Relaxed structures: amorphous SiO2/HfO2 with an oxide layer of 75% Pm and 25% Sr

Each slab has the added oxide between SiO2 below and HfO2 above. Learned potentials melted, quenched and relaxed it. DFT then relaxed only its middle, for up to 12 steps.

A slab (Hf24O107Pm6Si24Sr2), relaxed in r2SCAN:
163
Lattice="10.5 0 0 0 10.5 0 0 0 29" pbc="T T F"
O 6.786 10.088 5.12
O 1.712 0.873 5.248
O 9.535 0.22 5.325
O 4.285 0.281 5.313
O 4.627 8.132 5.379
O 4.343 5.45 5.626
O 7.779 2.079 5.679
O 3.583 2.873 5.671
O 2.183 6.984 5.694
Si 5.308 9.598 5.73
Si 8.001 0.454 5.857
Si 3.167 1.306 5.88
O 9.868 6.897 6.004
Si 0.483 0.132 6.059
Si 3.774 6.914 6.09
O 8.024 4.979 6.27
O 0.832 9.074 6.333
Si 4.42 4.039 6.454
Si 0.841 7.464 6.482
Si 7.532 3.424 6.603
O 5.934 3.531 6.661
Si 8.569 6.41 6.893
O 7.524 7.674 7.135
O 5.565 9.463 7.327
O 7.997 10.326 7.387
O 0.487 0.898 7.506
O 3.092 1.121 7.486
O 3.866 6.94 7.735
Si 7.041 9.083 7.889
O 8.294 2.97 7.954
O 3.903 4.361 7.968
O 1.005 6.893 8.006
O 9.058 6.115 8.403
Si 1.804 0.98 8.451
Si 3.947 5.738 8.842
Si 0.066 5.971 8.978
O 0.51 4.419 9.096
O 1.953 10.144 9.291
O 5.541 5.867 9.421
O 6.888 8.875 9.444
Si 8.062 2.933 9.545
O 1.524 2.115 9.595
O 6.761 2.039 9.948
O 7.721 4.407 10.084
O 2.955 5.912 10.149
O 9.478 2.462 10.178
Si 0.469 3.199 10.19
Si 6.814 5.665 10.439
O 9.723 8.897 10.401
O 10.468 6.442 10.511
O 7.873 6.871 10.825
Si 6.396 9.175 10.921
O 5.459 10.495 10.977
Si 9.374 7.522 11.088
Pm 0.865 10.202 11.121
Si 6.01 1.5 11.28
O 2.152 8.23 11.442
Si 2.541 6.695 11.544
O 5.471 8.028 11.592
O 0.816 3.485 11.719
O 7.682 9.468 11.832
O 4.716 2.263 11.866
O 6.1 5.396 11.886
O 7.156 1.463 12.438
O 2.533 0.715 12.516
O 1.431 6.047 12.614
O 3.81 6.506 12.63
Si 5.432 6.697 12.552
O 9.714 7.569 12.733
Si 7.934 0.119 12.944
Si 3.704 1.671 13.045
O 9.461 0.388 13.334
Sr 3.418 9.127 13.28
Si 0.466 6.999 13.654
Pm 1.297 4.069 13.794
O 3.22 2.977 13.859
O 6.004 6.976 14.003
O 4.595 0.802 14.159
O 7.191 10.005 14.253
O 1.444 8.028 14.403
O 10.285 5.826 14.561
Pm 8.157 6.891 15.32
Sr 5.073 3.184 15.493
O 4.011 8.874 15.588
Hf 5.637 10.13 15.6
Pm 9.118 0.073 15.677
O 2.678 5.037 15.782
Pm 4.541 6.709 15.881
O 9.679 8.501 15.922
O 6.674 1.355 16.124
O 6.556 5.207 16.116
O 6.682 8.461 16.193
O 0.58 0.574 16.667
Pm 1.402 8.642 16.826
O 3.067 3.06 17.687
Hf 1.971 4.98 17.678
O 2.99 6.847 17.705
O 5.534 10.216 17.745
O 5.663 3.265 17.843
O 8.143 6.802 17.813
O 8.157 3.182 17.87
O 5.602 6.788 17.948
O 2.755 10.344 17.883
O 8.152 10.3 17.905
O 0.383 6.152 18.04
Hf 1.664 1.567 18.078
O 0.551 3.47 18.123
Hf 6.859 4.982 18.116
Hf 6.793 1.525 18.156
Hf 6.795 8.511 18.222
O 0.069 8.687 18.869
Hf 9.55 6.895 19.247
Hf 9.47 3.128 19.332
O 0.143 1.325 19.412
Hf 4.278 3.236 19.381
Hf 4.147 6.842 19.408
Hf 4.098 10.199 19.366
Hf 9.461 10.213 19.434
O 5.349 1.456 19.586
O 5.45 4.986 19.628
O 2.856 4.984 19.663
O 8.487 5.009 19.725
O 5.399 8.563 19.663
O 8.136 1.522 19.849
O 8.166 8.497 19.85
O 2.84 1.552 19.86
O 2.922 8.489 19.912
O 4.066 3.255 21.498
O 9.317 3.251 21.494
O 4.067 6.754 21.497
O 9.316 6.75 21.495
O 9.316 10.25 21.495
O 4.066 10.252 21.497
O 1.538 3.251 21.693
O 6.789 3.251 21.692
O 1.538 6.753 21.692
O 6.787 6.751 21.69
O 1.538 10.253 21.693
O 6.787 10.251 21.69
Hf 2.651 1.503 21.981
Hf 7.901 1.501 21.977
Hf 2.651 5.004 21.981
Hf 7.902 5.001 21.977
Hf 2.652 8.503 21.98
Hf 7.901 8.502 21.978
Hf 0.064 3.251 23.081
Hf 5.316 3.251 23.082
Hf 0.063 6.75 23.08
Hf 5.314 6.75 23.081
Hf 0.065 10.25 23.081
Hf 5.315 10.25 23.082
O 1.209 1.501 23.505
O 4.017 1.504 23.455
O 6.459 1.501 23.503
O 9.266 1.504 23.452
O 1.208 5.001 23.503
O 4.017 5.008 23.457
O 6.459 5 23.503
O 9.267 5.003 23.453
O 1.209 8.502 23.505
O 4.018 8.504 23.456
O 6.46 8.5 23.501
O 9.267 8.502 23.453

A slab (Hf24O107Pm6Si24Sr2), relaxed in r2SCAN:
163
Lattice="10.5 0 0 0 10.5 0 0 0 29" pbc="T T F"
O 10.209 9.089 5.186
O 7.659 10.104 5.177
O 9.969 1.146 5.274
O 5.818 1.536 5.291
O 5.078 9.391 5.251
O 4.571 6.675 5.367
O 2.568 8.235 5.387
O 1.618 2.688 5.537
O 4.926 4.071 5.738
Si 9.177 10.267 5.707
Si 6.171 0 5.752
O 2.42 5.132 5.778
Si 4.148 8.184 5.841
O 7.561 3.459 5.926
Si 1.2 8.951 5.901
O 1.77 10.483 5.912
Si 0.911 1.338 6.043
Si 6.017 2.934 6.13
Si 4.015 5.354 6.155
Si 1.333 4.062 6.371
O 10.188 4.301 6.378
Si 8.727 3.839 7.015
O 0.701 8.116 7.205
O 9.097 10.41 7.347
O 6.209 0.022 7.382
O 4.386 8.223 7.463
O 0.667 1.459 7.642
O 5.759 2.565 7.701
O 4.184 5.686 7.764
O 1.819 3.884 7.893
O 8.077 5.046 7.876
O 8.884 2.545 7.988
Si 9.695 1.157 8.233
Si 5.887 1.155 8.492
Si 4.749 7.035 8.524
O 1.776 6.395 8.663
O 6.361 6.863 8.734
Si 0.97 7.788 8.739
Si 7.249 5.54 9.144
Si 1.571 4.87 9.186
O 4.615 0.654 9.437
O 7.131 1.043 9.461
O 1.894 8.882 9.451
O 10.459 4.914 9.575
O 10.14 7.597 9.621
O 9.75 0.815 9.811
Sr 8.089 9.402 9.793
O 4.108 7.413 9.919
O 6.681 4.302 9.994
O 8.181 6.32 10.212
Si 9.784 6.167 10.355
O 2.433 4.696 10.541
Si 2.9 8.308 10.591
O 6.008 9.147 10.763
Si 4.921 10.341 10.847
O 3.531 9.568 11.309
Si 9.344 1.251 11.426
Si 7.041 3.603 11.446
O 8.161 2.442 11.538
O 2.191 7.201 11.517
Si 2.844 5.691 11.854
O 10.058 6.072 11.901
O 5.235 0.706 12.143
O 0.116 1.942 12.077
O 5.631 3.214 12.075
O 4.405 5.776 12.096
Pm 6.021 7.279 12.117
O 8.825 10.381 12.104
O 7.646 4.779 12.436
Si 4.97 2.049 13.024
Si 8.915 5.706 13.049
O 2.046 5.215 13.158
O 3.428 2.259 13.336
O 8.105 7.085 13.283
Pm 1.386 3.062 13.489
O 5.517 7.991 14.033
O 9.736 4.867 14.107
O 5.885 1.85 14.327
Pm 8.774 9.112 14.41
Pm 8.033 2.633 14.675
O 0.017 8.114 14.923
Pm 1.253 6.374 15.091
O 10.378 2.48 15.181
Sr 5.404 10.063 15.336
Pm 5.891 6.274 15.564
O 7.894 0.579 15.7
O 7.296 4.419 15.796
O 3.058 7.602 15.839
O 1.798 4.091 15.869
O 7.451 7.889 15.92
Si 0.357 3.418 16.401
O 10.052 4.748 16.991
O 4.396 5.556 17.277
O 9.066 2.51 17.476
O 3.87 9.895 17.467
O 1.104 2.481 17.6
O 3.739 2.544 17.633
O 9.083 9.594 17.627
O 6.475 9.686 17.636
O 6.579 2.524 17.659
O 1.669 6.194 17.658
Hf 2.659 8.083 17.655
O 1.355 9.707 17.652
Hf 7.899 0.806 17.785
Hf 7.858 4.191 17.763
Hf 2.837 4.388 17.839
O 6.938 6.118 17.784
Hf 7.769 8.053 17.857
Hf 2.619 0.891 18.095
O 9.439 7.499 18.892
O 4.184 7.765 18.964
Hf 0.184 5.936 19.089
Hf 5.348 6.009 19.118
Hf 10.489 9.498 19.108
Hf 5.231 2.578 19.165
Hf 10.321 2.557 19.235
Hf 5.194 9.639 19.172
O 9.32 0.812 19.369
O 9.308 4.371 19.37
O 4.027 0.847 19.534
O 1.442 4.264 19.515
O 6.623 4.275 19.543
O 4.105 4.363 19.461
O 6.587 0.814 19.586
O 1.328 0.864 19.636
O 1.359 7.871 19.59
O 6.61 7.924 19.608
O 0.223 2.572 21.253
O 5.474 2.574 21.257
O 0.228 6.075 21.255
O 5.477 6.073 21.256
O 0.226 9.577 21.256
O 5.477 9.576 21.257
O 2.752 2.574 21.455
O 8.002 2.573 21.452
O 2.755 6.072 21.453
O 8.005 6.073 21.45
O 2.755 9.574 21.453
O 8.003 9.574 21.459
Hf 1.641 0.823 21.738
Hf 6.891 0.823 21.742
Hf 1.641 4.323 21.739
Hf 6.891 4.323 21.739
Hf 1.643 7.823 21.739
Hf 6.892 7.823 21.741
Hf 4.226 2.573 22.844
Hf 9.478 2.572 22.84
Hf 4.229 6.072 22.843
Hf 9.477 6.072 22.84
Hf 4.229 9.573 22.842
Hf 9.481 9.572 22.844
O 0.276 0.824 23.212
O 5.525 0.825 23.215
O 0.274 4.323 23.21
O 5.524 4.322 23.213
O 0.275 7.825 23.211
O 5.525 7.821 23.213
O 3.083 0.824 23.266
O 8.335 0.825 23.268
O 3.082 4.324 23.268
O 8.333 4.323 23.263
O 3.085 7.824 23.265
O 8.334 7.821 23.267

A slab (Hf24O107Pm6Si24Sr2), relaxed in r2SCAN:
163
Lattice="10.5 0 0 0 10.5 0 0 0 30" pbc="T T F"
O 7.376 3.233 5.278
O 6.539 0.26 5.686
Si 7.037 1.801 6.063
O 9.09 5.178 6.178
O 6.461 5.6 6.232
Si 7.638 4.477 6.319
O 8.537 1.467 6.591
O 10.352 9.984 6.647
O 4.227 7.091 6.692
O 5.668 2.308 6.803
O 6.605 8.215 6.75
O 0.634 2.072 6.871
O 10.481 7.232 6.906
Si 6.073 9.755 6.902
O 4.453 9.65 7.039
Si 5.798 6.813 7.061
Si 9.944 0.983 7.177
O 2.06 8.692 7.173
O 3.15 3.108 7.268
O 0.946 4.693 7.28
Si 10.15 5.696 7.303
Si 0.469 8.68 7.423
Si 3.575 8.362 7.509
Si 1.544 3.213 7.609
O 7.687 3.846 7.817
Si 4.573 2.698 7.929
O 6.627 10.364 8.318
O 5.784 6.479 8.668
O 9.738 0.863 8.778
O 5.279 3.87 8.843
O 9.519 5.755 8.797
O 4.537 1.378 8.885
O 0.088 8.867 9.005
O 3.736 7.984 9.098
O 1.504 2.949 9.197
Si 6.876 3.673 9.201
Si 5.978 0.838 9.45
O 7.009 2.111 9.647
Si 10.108 10.19 9.828
Si 4.829 7.008 9.869
O 7.624 4.608 10.339
Si 8.957 5.685 10.315
O 1.042 0.261 10.426
Si 1.484 1.882 10.454
O 4.163 5.833 10.79
O 8.896 9.897 10.839
O 5.473 0.328 10.878
O 2.935 1.686 11.1
O 8.445 7.013 11.055
O 10.186 5.044 11.158
O 5.584 7.668 11.199
O 0.216 2.429 11.299
Si 4.444 1.345 11.777
O 5.151 2.739 12.006
Si 10.471 3.788 12.14
Si 4.526 6.698 12.199
Hf 8.274 8.64 12.26
Pm 2.349 9.605 12.512
O 3.274 7.592 12.555
O 10.367 8.902 12.732
Pm 6.842 3.863 12.795
O 4.066 0.352 12.956
O 1.328 3.905 13.027
O 9.192 3.658 13.103
O 5.321 5.858 13.34
O 7.041 9.772 13.526
O 7.284 1.853 13.778
O 8.842 7.441 14.006
O 1.162 1.28 14.107
Si 10.286 8.213 14.214
Si 1.521 2.883 14.323
Si 6.569 0.589 14.506
O 0.897 7.04 14.586
O 3.096 2.97 14.672
O 2.542 8.985 14.666
Pm 9.406 1.422 14.834
O 7.229 4.792 14.858
Pm 9.448 5.27 15.088
O 5.131 1.127 15.206
O 0.344 3.396 15.334
O 10.148 9.423 15.271
Si 2.352 7.52 15.375
O 3.529 6.427 15.513
Hf 5.453 5.506 15.561
O 7.48 0.38 15.849
Si 4.125 2.322 15.758
O 5.03 3.59 16.236
Pm 1.603 10.324 16.289
Sr 8.096 8.617 16.605
O 9.61 6.577 16.824
O 6.372 6.7 16.774
O 10.23 1.113 16.884
O 3.156 1.636 16.911
O 1.938 8.014 16.872
Sr 6.532 1.489 18.097
O 1.053 5.174 18.593
Pm 2.864 6.795 18.617
O 4.868 8.102 18.567
O 8.261 10.333 18.585
O 1.363 10.369 18.623
O 7.957 5.192 18.715
O 4.753 5.414 18.692
Hf 9.76 6.277 18.738
O 4.548 0.333 18.835
Hf 9.917 1.059 18.824
Hf 6.351 6.729 18.943
Hf 2.847 1.317 19.041
O 8.255 7.735 18.985
O 8.681 2.53 19.155
O 0.893 2.253 19.626
O 0.437 7.709 19.552
O 3.203 3.119 19.7
O 6.172 3.003 19.974
Hf 1.285 4.121 20.238
Hf 4.732 9.338 20.202
Hf 7.93 3.981 20.268
Hf 4.702 4.276 20.314
Hf 7.97 9.33 20.311
O 2.982 8.239 20.359
Hf 1.276 9.256 20.368
O 6.349 8.087 20.546
O 9.879 5.036 20.663
O 9.904 10.364 20.69
O 6.463 0.097 20.764
O 2.853 0.257 20.803
O 2.858 5.377 20.789
O 6.41 5.462 20.791
O 1.155 4.17 22.43
O 4.649 4.171 22.428
O 8.152 4.175 22.424
O 1.149 9.421 22.426
O 4.657 9.422 22.424
O 8.148 9.423 22.427
O 1.151 1.446 22.626
O 4.654 1.446 22.62
O 8.152 1.451 22.611
O 1.154 6.696 22.622
O 4.652 6.698 22.618
O 8.151 6.699 22.619
Hf 2.901 0.334 22.909
Hf 6.404 0.331 22.909
Hf 9.899 0.334 22.91
Hf 2.902 5.581 22.914
Hf 6.401 5.583 22.909
Hf 9.901 5.585 22.909
Hf 1.151 2.919 24.014
Hf 4.653 2.916 24.011
Hf 8.151 2.917 24.006
Hf 1.152 8.167 24.009
Hf 4.653 8.167 24.009
Hf 8.151 8.168 24.01
O 2.903 1.768 24.437
O 6.406 1.766 24.434
O 9.897 1.77 24.437
O 2.901 4.209 24.388
O 6.4 4.208 24.379
O 9.9 4.211 24.381
O 2.903 7.02 24.437
O 6.4 7.017 24.436
O 9.901 7.019 24.435
O 2.902 9.46 24.378
O 6.401 9.46 24.385
O 9.896 9.461 24.382

A slab (Hf24O107Pm6Si24Sr2), relaxed in r2SCAN:
163
Lattice="10.5 0 0 0 10.5 0 0 0 29" pbc="T T F"
O 6.931 1.698 5.12
O 6.355 4.455 5.35
O 7.755 9.486 5.344
O 8.863 3.273 5.469
O 6.727 7.056 5.619
O 9.401 7.14 5.707
Si 7.271 3.165 5.764
Si 6.895 0.259 5.922
O 5.298 10.439 5.924
O 0.881 2.665 5.957
O 4.234 6.1 6.034
Si 8.002 7.991 6.006
Si 5.842 5.8 6.165
O 1.516 6.285 6.173
O 3.029 1.208 6.542
Si 10.006 3.238 6.606
O 3.01 3.944 6.564
Si 10.464 6.344 6.713
Si 2.876 5.554 6.758
Si 2.219 2.569 6.876
Si 4.367 0.51 7.127
O 10.113 4.796 7.052
O 7.133 3.147 7.377
O 7.339 0.576 7.48
O 8.03 8.326 7.591
O 6.109 5.636 7.752
O 9.803 2.257 7.925
O 5.075 1.674 8.03
O 10.271 7.116 8.137
O 4.183 9.731 8.089
Si 6.678 1.872 8.247
O 2.779 5.827 8.358
O 1.797 2.549 8.456
Si 8.895 7.682 8.795
O 5.758 7.771 9.037
Si 0.353 2.225 9.165
Si 6.38 6.306 9.161
O 8.026 6.42 9.431
Si 5.06 9.172 9.381
O 2.266 7.94 9.732
O 0.323 0.74 9.841
O 7.042 2.103 9.788
Si 2.138 6.3 9.802
O 6.207 10.225 9.824
O 9.048 8.71 10.02
O 0.667 5.915 10.234
O 10.468 3.18 10.345
O 5.867 5.377 10.347
Si 6.723 0.878 10.821
O 4.362 8.918 10.808
O 3.115 5.684 10.979
Si 2.767 8.785 11.017
Pm 9.452 4.907 11.114
O 2.388 10.384 11.063
Si 0.894 0.423 11.316
O 8.21 0.415 11.376
Si 8.929 9.452 11.445
Si 6.13 4.923 11.885
O 7.387 3.963 12.005
O 10.42 9.781 11.976
O 5.949 1.314 12.135
O 2.257 8.163 12.345
O 1.134 1.622 12.376
O 4.737 4.259 12.435
Si 3.282 5.095 12.471
O 8.014 8.626 12.518
O 6.452 6.34 12.718
O 2.181 3.898 12.796
O 9.178 6.321 12.943
Sr 3.798 1.691 13.211
O 9.938 3.571 13.186
Si 7.834 7.13 13.202
Si 0.917 2.968 13.31
Pm 7.948 2.103 13.441
O 3.43 6.135 13.658
Pm 1.666 7.82 14.367
O 9.521 0.645 14.512
O 1.23 2.466 14.817
O 7.596 7.326 14.785
O 2.216 10.274 14.853
O 7.213 3.618 15.03
O 6.848 0.883 15.128
Sr 9.124 5.15 15.24
O 0.966 5.72 15.272
Pm 5.051 6.549 15.293
O 4.386 2.585 15.41
Hf 0.644 0.662 15.645
Pm 8.219 9.503 15.604
O 3.392 7.844 15.758
O 0.064 8.767 15.863
Hf 6.413 2.368 16.308
O 3.413 5.042 16.273
O 5.957 8.854 16.282
Si 1.869 5.479 16.553
Pm 3.723 9.864 16.585
Hf 3.443 3.056 17.044
O 9.845 0.092 17.329
O 1.985 1.493 17.275
O 4.936 1.227 17.446
O 8.112 2.116 17.534
O 1.557 4.211 17.599
O 5.53 6.47 17.642
O 1.452 6.709 17.625
O 8.662 5.005 17.654
O 8.562 7.963 17.848
O 5.186 3.672 17.922
Hf 0.19 8.559 17.908
Hf 6.285 8.322 18.144
O 1.957 9.548 18.144
O 4.676 9.344 18.811
O 7.085 10.084 18.811
Hf 8.575 3.429 18.992
Hf 8.82 0.479 19.102
Hf 1.519 0.739 19.14
Hf 5.311 5.249 19.171
Hf 8.629 6.294 19.183
Hf 5.339 0.697 19.282
Hf 1.351 5.481 19.307
O 3.344 5.298 19.499
O 10.243 1.977 19.598
O 10.497 7.164 19.635
O 10.386 9.831 19.6
O 3.363 1.607 19.679
O 10.101 4.624 19.678
O 7.193 4.656 19.695
O 7.056 1.928 19.795
O 6.846 7.186 19.782
O 1.653 0.736 21.373
O 5.156 0.737 21.372
O 8.651 0.731 21.37
O 1.647 5.985 21.371
O 5.154 5.988 21.368
O 8.657 5.98 21.369
O 1.654 3.262 21.561
O 5.153 3.263 21.559
O 8.653 3.257 21.565
O 1.653 8.512 21.562
O 5.153 8.513 21.56
O 8.655 8.508 21.561
Hf 6.902 7.395 21.849
Hf 3.403 2.146 21.854
Hf 6.902 2.144 21.855
Hf 10.404 2.143 21.854
Hf 3.402 7.397 21.851
Hf 10.403 7.391 21.855
Hf 5.153 4.73 22.95
Hf 1.653 4.729 22.953
Hf 8.653 4.728 22.953
Hf 1.654 9.979 22.954
Hf 5.154 9.98 22.953
Hf 8.653 9.977 22.953
O 3.403 0.771 23.324
O 6.904 0.77 23.329
O 10.401 0.768 23.325
O 3.401 6.021 23.321
O 6.903 6.022 23.321
O 10.401 6.019 23.329
O 3.404 3.58 23.379
O 6.9 3.581 23.38
O 10.405 3.578 23.38
O 3.404 8.829 23.381
O 6.902 8.829 23.376
O 10.404 8.828 23.381

A slab (Hf24O107Pm6Si24Sr2), relaxed in r2SCAN:
163
Lattice="10.5 0 0 0 10.5 0 0 0 30" pbc="T T F"
O 0.493 5.216 5.455
O 2.573 7.153 5.643
O 10.473 7.84 5.898
O 10.097 2.412 6.058
Si 1.056 6.641 6.08
O 5.292 7.533 6.162
O 3.752 9.564 6.195
O 7.954 8.522 6.308
Si 0.107 3.94 6.447
O 7.368 5.939 6.523
Si 3.743 7.962 6.495
O 5.491 1.182 6.661
Si 6.806 7.455 6.778
O 10.063 10.273 6.785
O 2.925 1.389 6.934
Si 9.496 8.738 6.85
Si 4.159 0.345 7.087
O 8.011 1.134 7.195
Si 9.605 1.288 7.167
O 1.523 3.655 7.151
O 6.892 3.44 7.315
O 9.396 4.462 7.385
Si 7.82 4.749 7.548
Si 6.64 1.864 7.592
O 1.114 6.364 7.672
Si 2.595 2.684 7.824
O 3.906 3.559 8.144
O 3.295 7.754 8.059
O 6.683 7.696 8.39
O 9.544 8.254 8.411
O 5.128 5.672 8.612
O 4.412 10.347 8.623
O 10.08 1.79 8.661
Si 2.109 6.927 8.804
O 7.615 5.301 9.066
O 6.284 1.548 9.158
O 2.072 2.208 9.261
Si 4.027 4.717 9.264
Si 6.416 6.373 9.274
O 2.695 5.568 9.528
Si 5.366 0.391 9.778
Si 0.614 1.888 9.924
O 1.464 7.835 9.993
Pm 9.699 7.653 10.54
O 6.113 9.635 10.473
O 4.647 4.147 10.651
O 6.285 6.765 10.801
O 0.652 0.591 10.903
O 0.102 3.101 10.901
O 4.554 1.156 10.966
O 9.379 5.533 11.184
O 8.554 9.479 11.588
Pm 2.141 9.269 11.819
Si 6.995 9.552 11.844
Si 10.171 4.367 11.89
O 3.895 7.755 11.856
Si 5.32 7.128 12.048
Si 4.645 4.175 12.246
Si 5.27 1.255 12.42
O 6.788 0.606 12.452
O 0.986 5.09 12.584
O 0.316 8.215 12.72
O 6.351 8.284 12.745
Pm 9.625 0.99 12.802
O 5.508 2.847 12.816
O 3.2 3.834 12.815
O 5.288 5.596 12.815
O 9.44 3.524 13.113
O 4.346 0.193 13.22
O 0.956 10.418 13.625
Si 2.044 4.567 13.68
Si 0.105 9.07 14.14
O 9.116 9.734 14.44
O 2.793 5.728 14.562
O 1.266 3.582 14.683
Si 4.631 10.251 14.814
Sr 6.463 3.748 15.115
O 4.115 8.759 15.141
O 6.228 10.247 15.054
Hf 9.878 3.782 15.225
O 8.851 2.156 15.278
Sr 6.468 7.794 15.275
O 8.481 5.288 15.406
O 0.661 8.329 15.447
O 3.795 0.905 15.51
O 3.932 3.662 15.758
Si 3.679 5.256 15.867
O 5.224 5.822 15.981
Pm 7.929 0.386 16.405
O 6.214 2.01 16.721
Pm 2.464 8.36 16.737
Hf 3.923 2.068 17.058
O 10.256 4.415 17.232
O 3.054 5.928 17.196
Hf 8.616 5.635 17.4
O 6.973 6.926 17.518
O 3.148 10.42 17.832
O 6.625 9.442 17.88
O 2.212 2.453 17.966
O 7.446 4.288 18.005
O 4.874 3.928 18.327
Hf 5.189 5.991 18.254
O 0.319 0.374 18.428
Hf 6.677 2.575 18.629
O 4.353 7.876 18.568
O 8.2 1.337 18.694
O 4.896 1.426 18.835
O 1.63 7.993 18.84
O 9.182 6.884 18.897
Hf 4.916 9.928 18.99
Pm 1.133 4.078 19.137
Hf 7.294 8.073 19.315
Hf 2.063 0.739 19.408
O 3.685 5.625 19.882
O 8.848 9.217 19.93
Hf 9.629 0.66 19.956
O 6.291 6.399 19.99
Hf 10.478 7.924 20
Hf 3.062 7.577 20.218
O 0.355 2.291 20.253
Hf 4.293 3.688 20.277
O 3.349 9.631 20.28
O 2.799 2.526 20.412
O 6.145 2.876 20.532
O 1.123 6.265 20.534
O 6.165 9.358 20.451
O 0.788 9.771 20.57
O 4.796 0.831 22.134
O 10.047 0.828 22.13
O 4.797 4.334 22.137
O 10.048 4.329 22.127
O 4.796 7.83 22.137
O 10.046 7.828 22.127
O 2.076 0.827 22.334
O 7.326 0.827 22.321
O 2.078 4.326 22.331
O 7.327 4.327 22.322
O 2.077 7.829 22.332
O 7.323 7.825 22.329
Hf 0.964 2.576 22.616
Hf 6.212 2.576 22.612
Hf 0.964 6.077 22.612
Hf 6.209 6.074 22.62
Hf 0.963 9.576 22.615
Hf 6.211 9.577 22.614
Hf 3.551 0.827 23.722
Hf 8.797 0.825 23.713
Hf 3.549 4.327 23.723
Hf 8.8 4.324 23.712
Hf 3.549 7.827 23.724
Hf 8.8 7.823 23.713
O 2.404 2.577 24.148
O 4.847 2.58 24.089
O 7.653 2.574 24.136
O 10.095 2.579 24.087
O 2.403 6.077 24.143
O 4.846 6.078 24.099
O 7.654 6.073 24.141
O 10.095 6.074 24.084
O 2.405 9.578 24.147
O 4.848 9.579 24.093
O 7.655 9.578 24.136
O 10.096 9.573 24.087

A slab (Hf24O107Pm6Si24Sr2), relaxed in r2SCAN:
163
Lattice="10.5 0 0 0 10.5 0 0 0 29" pbc="T T F"
O 1.396 0.926 5.053
O 4.021 1.155 5.095
O 2.792 8.955 5.1
O 6.609 2.054 5.249
O 0.823 3.657 5.359
Si 2.76 0.124 5.513
O 9.337 1.757 5.5
O 4.731 3.863 5.623
O 4.261 6.503 5.55
Si 0.438 2.083 5.743
Si 5.057 2.26 5.781
O 1.676 6.366 5.948
Si 2.963 7.455 5.931
O 9.622 5.495 6.16
Si 7.914 2.068 6.254
Si 0.707 5.04 6.297
Si 5.08 5.308 6.348
O 6.716 5.609 6.361
Si 8.201 5.135 6.93
O 8.079 3.522 6.958
O 2.84 0.066 7.133
O 0.707 1.94 7.325
O 7.493 1.018 7.444
O 5.08 1.998 7.394
O 3.342 8.028 7.408
O 5.368 9.921 7.707
O 1.086 4.467 7.809
O 4.499 5.243 7.878
Si 3.788 9.513 7.901
Si 6.01 0.874 8.123
O 8.447 5.785 8.387
Si 0.792 3.009 8.528
O 3.329 9.583 9.444
O 1.921 2.348 9.533
O 10.054 3.306 9.524
Si 4.851 5.427 9.45
O 6.089 1.01 9.704
O 6.398 5.139 9.787
Si 7.895 5.735 9.854
O 4.602 6.928 10.061
O 4.001 4.359 10.318
O 8.018 7.229 10.481
O 8.131 10.121 10.746
O 8.084 2.276 10.814
Si 2.583 9.349 10.837
Si 7.196 0.972 10.903
O 8.717 4.817 10.867
O 1.444 8.141 10.892
Si 1.631 1.871 11.062
Si 9.403 3.175 11.139
O 2.028 0.292 11.344
Si 7.831 8.642 11.348
Si 4.942 7.723 11.436
O 6.201 8.689 11.374
O 0.118 2.018 11.541
Si 3.309 4.363 11.769
O 3.721 8.706 11.824
O 2.523 5.79 11.86
O 2.507 2.954 11.992
Si 1.465 7.035 12.13
O 6.314 1.042 12.245
O 0.191 6.226 12.684
O 5.221 6.752 12.719
O 8.639 8.317 12.679
O 9.3 3.643 12.8
Pm 8.502 5.941 12.928
O 4.347 4.315 13.049
O 1.762 7.929 13.454
O 4.056 0.341 13.599
Si 5.62 0.632 13.629
Si 4.843 5.645 13.903
O 8.824 0.551 14.056
Pm 0.213 9.667 14.192
O 6.455 9.796 14.228
O 6.313 5.442 14.605
Sr 3.826 8.651 14.557
Sr 3.019 2.358 14.676
O 0.97 1.115 14.754
O 5.785 1.739 14.822
Pm 9.723 2.606 14.779
O 3.654 6.145 14.832
Si 7.924 10.066 14.964
O 9.174 5.886 15.116
Pm 1.016 6.225 15.06
O 8.853 8.832 15.455
O 1.11 4.024 15.643
O 1.325 8.442 16.013
Hf 7.575 5.462 16.204
O 8.116 3.552 16.312
O 7.605 0.298 16.381
Hf 5.675 0.865 16.635
O 4.706 9.588 16.551
O 4.118 2.263 16.995
O 7.131 6.938 17.502
Pm 1.1 3.76 17.938
Hf 1.241 8.963 17.922
O 9.871 2.272 18.024
Pm 8.322 8.866 17.95
O 10.205 10.232 18.041
O 6.51 2.097 18.136
O 6.468 4.644 18.065
O 9.609 4.981 18.075
O 3.237 4.732 18.167
O 2.869 10.268 18.2
Hf 8.261 3.358 18.409
Hf 4.826 3.455 18.449
O 6.273 9.982 18.409
O 10.423 7.576 18.484
Hf 4.459 8.956 18.49
O 2.724 7.668 18.595
O 4.979 7.257 19.498
O 1.374 2.146 19.624
Hf 6.629 6.133 19.565
Hf 10.053 0.932 19.652
Hf 3.185 6.034 19.687
Hf 9.815 6.158 19.718
Hf 2.877 0.896 19.85
Hf 6.603 0.853 19.83
O 4.602 2.042 19.84
O 8.168 7.332 19.877
O 8.259 2.068 19.992
O 1.248 5.247 20.013
O 8.296 10.109 20.13
O 8.193 4.737 20.154
O 4.824 4.791 20.192
O 4.588 9.992 20.244
O 1.21 10.068 20.233
O 2.993 0.723 21.854
O 6.482 0.723 21.855
O 9.983 0.723 21.852
O 2.991 5.971 21.853
O 6.485 5.973 21.853
O 9.987 5.974 21.852
O 2.989 3.442 22.043
O 6.491 3.443 22.045
O 9.987 3.443 22.041
O 2.986 8.693 22.052
O 6.481 8.692 22.054
O 9.983 8.694 22.055
Hf 1.239 4.557 22.33
Hf 4.739 4.559 22.33
Hf 8.238 4.557 22.331
Hf 1.234 9.805 22.336
Hf 4.734 9.81 22.341
Hf 8.231 9.806 22.338
Hf 2.987 1.971 23.437
Hf 6.487 1.971 23.439
Hf 9.985 1.97 23.435
Hf 2.985 7.217 23.441
Hf 6.481 7.217 23.442
Hf 9.983 7.216 23.442
O 1.235 0.671 23.808
O 4.735 0.675 23.818
O 8.232 0.671 23.811
O 1.234 5.918 23.808
O 4.736 5.92 23.812
O 8.235 5.92 23.81
O 1.236 3.113 23.855
O 4.737 3.117 23.856
O 8.239 3.115 23.861
O 1.235 8.36 23.864
O 4.732 8.364 23.87
O 8.231 8.361 23.866
